Relaxed point defects in AlGaSb2 (I-42d)

Each is one defect in a periodic cell, named by the atoms that it adds and removes. Nearby atoms may have rearranged, and its site needn't be the most stable one. Unless it was free, the lattice is the bulk crystal's, which may come from another functional.

Sb in place of one Ga atom (Al32Ga31Sb65, charge +2), relaxed in r2SCAN:
128
Lattice="0 -12.3282 -12.2759 -12.3282 0 -12.2759 12.3282 0 -12.2759" pbc="T T T"
Sb -1.666 -10.693 -32.338
Sb -4.669 -10.791 -29.155
Sb -1.53 -7.679 -29.155
Sb 1.622 -10.688 -29.032
Al -3.129 -12.268 -27.569
Ga -0.065 -9.196 -27.564
Sb -7.708 -10.775 -26.091
Sb -1.545 -10.771 -26.05
Sb 4.63 -10.762 -26.081
Sb -4.627 -7.721 -26.083
Sb 1.551 -7.714 -26.073
Sb -1.535 -4.607 -26.091
Al -6.158 -12.313 -24.553
Ga 3.078 -9.256 -24.54
Ga -3.096 -9.233 -24.532
Al -6.164 -6.166 -24.545
Al -0.014 -6.164 -24.545
Al 6.166 -6.166 -24.546
Sb -10.774 -10.785 -23.044
Sb -4.607 -10.788 -23.008
Sb 1.557 -10.788 -23.004
Sb 7.705 -10.774 -23.033
Sb -7.721 -7.706 -23.017
Sb -1.553 -7.709 -23.009
Sb 4.609 -7.711 -23.02
Sb -4.607 -4.626 -23.016
Sb 1.572 -4.631 -23.028
Sb -1.553 -1.546 -23.042
Ga -9.188 -12.27 -21.54
Ga -3.075 -12.32 -21.475
Al 6.152 -9.253 -21.476
Al -6.155 -9.233 -21.485
Al -0.002 -9.248 -21.473
Ga -3.091 -6.176 -21.487
Ga 3.081 -6.178 -21.483
Al -6.171 -3.098 -21.485
Al -0.049 -3.132 -21.524
Sb 1.669 -1.641 -20.066
Sb 7.701 -7.684 -19.967
Sb 4.632 -4.647 -19.966
Sb -7.682 -10.8 -19.942
Sb -1.539 -10.801 -19.943
Sb 4.612 -10.803 -19.95
Sb -10.785 -7.673 -19.944
Sb -4.619 -7.692 -19.941
Sb 1.55 -7.699 -19.948
Sb -1.54 -4.661 -19.943
Sb -7.708 -4.639 -19.941
Sb -4.645 -1.531 -19.941
Al -9.206 -9.207 -18.451
Al -3.12 -3.125 -18.452
Al 3.082 -9.25 -18.404
Al -3.079 -9.249 -18.41
Al 9.195 -9.202 -18.353
Ga -6.165 -6.166 -18.418
Ga 0.002 -6.193 -18.413
Ga 6.166 -6.166 -18.403
Al 3.135 -3.129 -18.354
Al 9.248 -3.082 -18.405
Sb 0.003 -0.004 -18.428
Sb -4.628 -10.792 -16.875
Sb 1.527 -10.794 -16.884
Sb -7.686 -7.699 -16.866
Sb -1.526 -7.713 -16.875
Sb 4.638 -7.705 -16.882
Sb 1.531 -4.652 -16.88
Sb -10.802 -4.62 -16.876
Sb -4.64 -4.634 -16.868
Sb 7.693 -4.626 -16.882
Sb -7.698 -1.549 -16.877
Sb 4.669 -1.541 -16.878
Sb -1.621 -1.642 -16.756
Ga 0.009 -9.253 -15.351
Al 3.081 -12.327 -15.347
Ga -6.153 -9.25 -15.349
Ga 6.151 -9.236 -15.334
Al -9.249 -6.156 -15.343
Al -3.078 -6.175 -15.342
Al 3.095 -6.174 -15.329
Al 9.235 -6.156 -15.328
Ga -6.171 -3.084 -15.349
Ga 0.066 -3.136 -15.288
Ga 6.179 -3.095 -15.333
Al 3.13 -0.061 -15.293
Al 9.251 -0.008 -15.343
Sb -1.537 -10.774 -13.821
Sb -4.626 -7.721 -13.808
Sb 1.537 -7.723 -13.815
Sb -7.7 -4.612 -13.809
Sb -1.549 -4.618 -13.798
Sb 4.628 -4.609 -13.807
Sb -10.788 -1.557 -13.821
Sb -4.627 -1.57 -13.805
Sb 1.546 -1.559 -13.774
Sb 7.707 -1.556 -13.812
Ga -3.076 -9.253 -12.29
Ga 3.092 -9.235 -12.29
Al 0.016 -6.167 -12.269
Ga -9.249 -3.078 -12.292
Ga -3.074 -3.077 -12.264
Ga 3.097 -3.098 -12.255
Ga 9.236 -3.096 -12.289
Al 6.16 -0.018 -12.274
Al 0.001 -0.001 -12.246
Sb -1.567 -7.702 -10.751
Sb -7.703 -1.556 -10.759
Sb -4.606 -4.621 -10.744
Sb 1.554 -4.623 -10.733
Sb -1.555 -1.543 -10.729
Sb 4.608 -1.544 -10.731
Ga 9.188 -0.06 -9.263
Al 0.051 -9.203 -9.247
Ga -3.075 -6.154 -9.208
Ga 3.093 -6.156 -9.211
Al -6.15 -3.077 -9.202
Al 0.003 -3.082 -9.197
Ga 3.076 -0.011 -9.199
Sb -1.546 -4.634 -7.671
Sb -4.61 -1.528 -7.674
Sb 1.538 -1.528 -7.667
Ga 0.002 -6.142 -6.138
Al 3.077 -3.084 -6.137
Ga -6.135 -0.001 -6.138
Ga -0.001 -0.001 -6.138
Ga 6.133 -0.004 -6.139
Sb -1.526 -1.538 -4.608
Ga -0.007 -3.078 -3.076
Al 0.001 -0.003 -0.021

Ga in place of one Sb atom (Al32Ga33Sb63, charge -2), relaxed in r2SCAN:
128
Lattice="0 -12.3282 -12.2759 -12.3282 0 -12.2759 12.3282 0 -12.2759" pbc="T T T"
Sb -1.525 -10.778 -32.241
Al -3.074 -9.264 -30.695
Sb -4.64 -10.785 -29.153
Sb 1.531 -10.798 -29.178
Sb -1.523 -7.702 -29.166
Al -9.241 -12.323 -27.58
Ga -6.184 -9.277 -27.598
Ga 0.006 -9.257 -27.638
Al -3.079 -6.17 -27.617
Sb -1.539 -10.775 -26.089
Sb 4.631 -10.775 -26.091
Sb -4.631 -7.72 -26.089
Sb 1.536 -7.721 -26.092
Sb -1.539 -4.606 -26.09
Sb -7.742 -10.737 -26.046
Ga 3.086 -9.245 -24.558
Al 6.173 -12.325 -24.543
Ga -3.093 -9.253 -24.55
Al -6.174 -6.178 -24.529
Al 0.002 -6.158 -24.547
Ga -3.071 -3.076 -24.534
Al -12.227 -12.224 -24.432
Ga -9.401 -9.392 -24.388
Ga -10.833 -10.787 -23.026
Sb -4.631 -10.785 -23.017
Sb 1.558 -10.787 -23.017
Sb 7.735 -10.786 -23.017
Sb -7.736 -7.734 -23.05
Sb -1.556 -7.709 -23.019
Sb 4.609 -7.706 -23.013
Sb -4.61 -4.624 -23.018
Sb 1.554 -4.606 -23.024
Sb -1.536 -1.533 -23.041
Ga -9.412 -12.171 -21.637
Al -12.21 -9.366 -21.583
Ga -3.094 -12.323 -21.489
Al 6.173 -9.251 -21.481
Al -6.194 -9.236 -21.472
Al 0 -9.245 -21.476
Ga -9.23 -6.202 -21.484
Ga -3.084 -6.166 -21.477
Ga 3.078 -6.149 -21.486
Al -6.161 -3.086 -21.473
Al 0 -3.06 -21.471
Ga -3.05 -0.006 -21.479
Sb -7.737 -10.827 -19.991
Sb -10.804 -7.715 -19.972
Sb 7.715 -7.69 -19.953
Sb -4.615 -1.526 -19.951
Sb 1.573 -1.509 -19.981
Sb -1.544 -10.802 -19.946
Sb 4.624 -10.803 -19.943
Sb -4.623 -7.694 -19.947
Sb 1.546 -7.69 -19.946
Sb -7.712 -4.637 -19.949
Sb -1.54 -4.636 -19.95
Sb 4.622 -4.625 -19.946
Ga -0.002 -0.018 -18.452
Ga -6.184 -12.294 -18.436
Ga 0.005 -12.322 -18.401
Al -9.236 -9.251 -18.444
Al -3.083 -9.242 -18.404
Al 3.082 -9.248 -18.399
Ga -12.298 -6.176 -18.429
Ga -6.164 -6.162 -18.413
Ga -0.006 -6.164 -18.409
Ga 6.159 -6.169 -18.42
Al -9.24 -3.083 -18.402
Al -3.081 -3.084 -18.408
Al 3.057 -3.07 -18.421
Ga -6.159 -0.01 -18.408
Sb -4.636 -10.792 -16.88
Sb 1.529 -10.784 -16.861
Sb -7.699 -7.707 -16.887
Sb -1.523 -7.708 -16.87
Sb 4.64 -7.705 -16.869
Sb -10.801 -4.623 -16.877
Sb -4.635 -4.626 -16.875
Sb 1.53 -4.631 -16.876
Sb 7.691 -4.626 -16.881
Sb -7.698 -1.533 -16.867
Sb -1.527 -1.536 -16.881
Sb 4.638 -1.538 -16.892
Ga -6.16 -9.236 -15.352
Al 3.082 0.001 -15.351
Al -3.074 -12.313 -15.333
Ga 0.001 -9.235 -15.309
Al -9.24 -6.161 -15.343
Al -3.081 -6.165 -15.336
Al 3.065 -6.177 -15.326
Ga -12.302 -3.068 -15.329
Ga -6.161 -3.081 -15.342
Ga -0.009 -3.088 -15.348
Ga 6.162 -3.076 -15.345
Al -3.088 -0.005 -15.344
Sb -1.516 -10.805 -13.796
Sb -4.62 -7.723 -13.801
Sb 1.578 -7.746 -13.782
Sb -7.707 -4.604 -13.805
Sb -1.535 -4.616 -13.8
Sb 4.63 -4.615 -13.811
Sb 1.54 -1.557 -13.813
Sb 7.71 -1.557 -13.808
Sb -10.816 -1.527 -13.785
Sb -4.632 -1.546 -13.802
Ga -3.045 -9.247 -12.281
Al -6.162 -6.159 -12.272
Al 0.005 -6.197 -12.278
Ga -3.088 -3.084 -12.283
Ga 3.076 -3.096 -12.273
Ga -9.236 -3.044 -12.277
Al -6.205 -0.004 -12.274
Al -0.001 -0.004 -12.273
Sb -1.52 -7.74 -10.715
Sb -4.613 -4.617 -10.734
Sb 1.556 -4.64 -10.736
Sb -7.753 -1.508 -10.703
Sb -1.556 -1.546 -10.739
Sb 4.611 -1.549 -10.744
Ga -3.064 -6.18 -9.239
Al -6.181 -3.062 -9.226
Al 0.003 -3.092 -9.203
Ga 3.086 -0.006 -9.205
Sb -1.543 -4.647 -7.672
Sb -4.63 -1.524 -7.67
Sb 1.541 -1.528 -7.667
Al -3.079 -3.079 -6.14
Sb -1.526 -1.543 -4.596
